Relaxed point defects in Sn4Zr3TiO12 (R-3)

Each is one defect in a periodic cell, named by the atoms that it adds and removes. Nearby atoms may have rearranged, and its site needn't be the most stable one. Unless it was free, the lattice is the bulk crystal's, which may come from another functional.

One Ti vacancy (O48Sn16Ti3Zr12), relaxed in r2SCAN:
79
Lattice="5.3464 9.2602 0 5.3464 -9.2602 0 0 12.3469 -14.268" pbc="T T T"
O 4.397 4.713 -13.367
O 7.107 6.144 -13.388
O 4.507 7.814 -13.422
O 1.767 9.293 -13.388
O 7.018 9.257 -13.422
O 4.513 10.71 -13.422
O 9.759 10.712 -13.367
O 7.165 12.343 -13.388
O 1.883 12.356 -13.367
O 4.499 13.996 -13.43
O 7.015 15.419 -13.43
O 4.525 16.886 -13.43
Sn 5.346 3.087 -12.279
Sn 2.674 7.716 -12.295
Sn 8.02 7.718 -12.295
Sn 5.346 12.347 -12.295
Sn 5.346 15.434 -9.27
Sn 5.327 6.094 -9.147
Sn 8.098 10.826 -9.147
Sn 2.614 10.86 -9.147
O 6.25 7.84 -8.105
O 3.665 9.188 -8.105
O 6.125 10.753 -8.105
O 6.321 1.427 -7.994
O 3.422 3.072 -7.994
O 6.296 4.761 -7.994
O 3.573 6.101 -7.932
O 8.969 9.304 -7.932
O 3.497 12.376 -7.932
O 9.098 6.151 -7.839
O 0.778 7.566 -7.839
O 6.163 14.063 -7.839
Ti 5.346 9.26 -7.164
Zr 2.697 7.723 -6.985
Zr 8.002 7.735 -6.985
Zr 5.339 12.323 -6.985
Zr 5.265 0.471 -6.666
Zr 7.652 4.325 -6.666
Zr 3.121 4.465 -6.666
Sn 5.346 -3.087 -6.28
O 4.461 7.942 -5.924
O 6.931 9.153 -5.924
O 4.647 10.686 -5.924
O 4.411 -1.408 -5.731
O 7.141 -0.085 -5.734
O 1.702 3.119 -5.734
O 9.706 4.524 -5.731
O 1.922 6.144 -5.731
O 7.196 6.227 -5.734
O 4.155 1.491 -5.382
O 7.324 2.853 -5.382
O 4.56 4.916 -5.382
Sn 8.332 1.254 -4.708
Sn 2.266 1.418 -4.708
Sn 5.441 6.589 -4.708
Sn 5.354 -0.001 -2.438
Sn 2.669 4.624 -2.438
Sn 8.017 4.637 -2.438
Sn 5.346 9.26 -2.38
O 3.52 0.005 -1.36
O 8.929 3.046 -1.36
O 3.591 6.209 -1.36
O 6.148 -4.536 -1.295
O 3.69 -3.056 -1.295
O 6.201 -1.668 -1.295
O 8.877 -0.019 -1.338
O 0.891 1.582 -1.338
O 6.194 1.657 -1.3
O 3.685 3.067 -1.3
O 6.16 4.536 -1.3
O 6.271 7.698 -1.338
Ti 5.346 -3.087 -0.266
Zr 5.327 -6.111 -0.201
Zr 2.737 -1.558 -0.201
Zr 7.975 -1.591 -0.201
Zr 2.726 1.571 -0.223
Zr 7.969 1.575 -0.223
Ti 5.346 3.087 -0.247
Zr 5.344 6.114 -0.223
